V4Ru4ZnCu3 (I4mm)

V4Ru4ZnCu3 was derived from VRuZn (P4/nmm; itself a constructed crystal) by replacing 75% of the Zn by Cu in an ordered pattern.

How was it computed?
Structure relaxed by r2SCAN in the program VASP. Relaxed separately: PBEsol (VASP) and the machine-learned potential PET-OMat-S.

Computing times, on virtual CPUs of a shared Intel Xeon server
Method | k-points | One run
r2SCAN (VASP) | 7×7×7 | not given
r2SCAN (GPAW) | 7×7×7 | 29 min on 8 CPUs
PBEsol (VASP) | 7×7×7 | not given
PET-OMat-S | n/a | under 1 s on 1 CPU
One run is the wall time to compute the 12-atom cell from scratch, at fixed geometry with those k-points, plus any analysis of its bands, orbitals and charges, which differs between methods.

The density of states is a broadened average over interpolated bands, and can be 20% or more from the value at the Fermi level itself.

Where are the atoms?
{"space_group": "I4mm (No. 107)", "abc_angstrom": [4.199, 4.199, 17.665], "angles": [90, 90, 90], "sites": [["V", "4b", 0, 0.5, 0.2945], ["V", "2a", 0, 0, 0.7058], ["V", "2a", 0, 0, 0.2064], ["Cu", "4b", 0, 0.5, 0.4633], ["Cu", "2a", 0, 0, 0.5356], ["Zn", "2a", 0, 0, 0.0365], ["Ru", "4b", 0, 0.5, 0.1304], ["Ru", "2a", 0, 0, 0.37], ["Ru", "2a", 0, 0, 0.8695]]}

What is known of its stability?
At 0 K, PET-OMat-S finds no imaginary vibration in a supercell of 48 atoms.

What does the calculation predict?
Method | Formation energy (eV/atom) | Volume per atom (Å³) | Bulk modulus (GPa) | Density of states within 0.4 eV of E_F (states/eV per atom)
r2SCAN | −0.194 | 12.98 | n/a | 0.70
PBEsol | −0.147 | 12.75 | n/a | 0.71
PET-OMat-S | −0.150 | 13.25 | 176 | n/a

It has no band gap in r2SCAN, and the states at the Fermi level are mainly Ru d and V d.